Relaxed structures: PtTeSe on Mo0.5W0.5S2

In the stack, the two sheets are strained by up to about 3% to share a cell.

The stack (Mo14Pt19S56Se19Te19W14), relaxed in r2SCAN+rVV10:
141
Lattice="16.7526 0 0 -8.3758 14.5088 0 0 0 23.215" pbc="T T F"
S 3.592 0.693 6.999
S 11.965 0.69 6.994
S 0.598 1.728 6.998
S 8.973 1.725 6.997
S 5.983 2.761 6.997
S 14.359 2.766 7
S 2.991 3.797 6.993
S 11.369 3.802 6.999
S -0.001 4.834 6.997
S 8.377 4.838 7
S -2.991 5.871 6.997
S 5.385 5.876 6.998
S 2.394 6.912 6.998
S 10.77 6.906 6.995
S -0.597 7.948 7
S 7.777 7.943 6.997
S -3.589 8.983 6.997
S 4.786 8.979 6.998
S 1.794 10.015 6.997
S 10.171 10.02 6.996
S -1.197 11.051 6.998
S 7.181 11.055 7
S -4.189 12.09 6.997
S 4.19 12.092 6.997
S -7.18 13.126 6.998
S 1.197 13.129 6.996
S -1.793 14.165 7
S 6.582 14.162 6.997
W 8.378 0.005 8.56
W 5.388 1.043 8.561
Mo 13.758 1.032 8.559
W 2.396 2.077 8.556
Mo 10.766 2.068 8.558
W -0.597 3.112 8.56
Mo 7.776 3.104 8.561
Mo 4.785 4.141 8.556
W 13.165 4.152 8.562
Mo 1.792 5.176 8.555
W 10.174 5.187 8.561
Mo -1.198 6.213 8.561
W 7.181 6.223 8.561
Mo 12.565 7.25 8.556
W 4.189 7.262 8.561
W 1.199 8.297 8.562
Mo 9.571 8.283 8.555
W -1.793 9.333 8.561
Mo 6.58 9.321 8.562
W -4.786 10.37 8.556
Mo 3.589 10.358 8.56
Mo 0.597 11.393 8.559
W 8.976 11.406 8.56
Mo -2.395 12.43 8.562
W 5.987 12.443 8.56
Mo -5.387 13.468 8.561
W 2.994 13.479 8.554
Mo 8.375 14.503 8.561
S 3.595 0.697 10.122
S 11.96 0.69 10.115
S 0.603 1.728 10.121
S 8.973 1.72 10.124
S 5.981 2.765 10.123
S 14.358 2.766 10.127
S 2.992 3.798 10.109
S 11.37 3.802 10.125
S 0 4.829 10.122
S 8.378 4.839 10.125
S -2.99 5.873 10.126
S 5.38 5.877 10.121
S 2.391 6.908 10.12
S 10.775 6.908 10.116
S -0.598 7.948 10.126
S 7.779 7.941 10.125
S -3.593 8.987 10.114
S 4.786 8.981 10.13
S 1.798 10.016 10.125
S 10.169 10.014 10.112
S -1.198 11.052 10.127
S 7.181 11.055 10.125
S -4.193 12.089 10.124
S 4.191 12.097 10.114
S -7.18 13.124 10.127
S 1.201 13.125 10.113
S -1.793 14.164 10.127
S 6.579 14.164 10.125
Se 12.661 0.679 13.497
Se 6.042 1.438 13.491
Se -0.576 2.209 13.492
Se 9.571 2.973 13.491
Se 2.955 3.733 13.502
Se 13.096 4.495 13.49
Se 6.485 5.259 13.492
Se -0.131 6.028 13.492
Se 10.001 6.787 13.497
Se 3.402 7.556 13.492
Se -3.214 8.308 13.497
Se 6.92 9.081 13.491
Se 0.307 9.843 13.489
Se 10.454 10.613 13.498
Se 3.835 11.363 13.497
Se -2.774 12.135 13.491
Se 7.366 12.894 13.49
Se 0.746 13.665 13.498
Se -5.863 14.424 13.492
Pt 0.31 0.169 14.794
Pt 10.449 0.934 14.797
Pt 3.838 1.698 14.798
Pt 13.979 2.46 14.799
Pt 7.365 3.225 14.795
Pt 0.751 3.989 14.797
Pt 10.891 4.75 14.796
Pt 4.278 5.516 14.797
Pt -2.335 6.279 14.798
Pt 7.805 7.042 14.798
Pt 1.191 7.808 14.795
Pt 11.33 8.569 14.796
Pt 4.718 9.334 14.8
Pt -1.895 10.097 14.796
Pt 8.245 10.861 14.796
Pt 1.633 11.623 14.796
Pt -4.98 12.389 14.798
Pt 5.161 13.151 14.797
Pt -1.453 13.915 14.799
Te 14.858 0.424 16.209
Te 8.246 1.188 16.21
Te 1.632 1.951 16.209
Te 11.772 2.716 16.21
Te 5.16 3.479 16.209
Te -1.453 4.242 16.212
Te 8.686 5.006 16.209
Te 2.073 5.771 16.209
Te 12.214 6.534 16.21
Te 5.6 7.297 16.211
Te -1.012 8.061 16.209
Te 9.127 8.824 16.209
Te 2.514 9.588 16.21
Te -4.099 10.351 16.209
Te 6.043 11.115 16.211
Te -0.572 11.878 16.21
Te -7.185 12.643 16.208
Te 2.955 13.406 16.209
Te -3.657 14.171 16.212
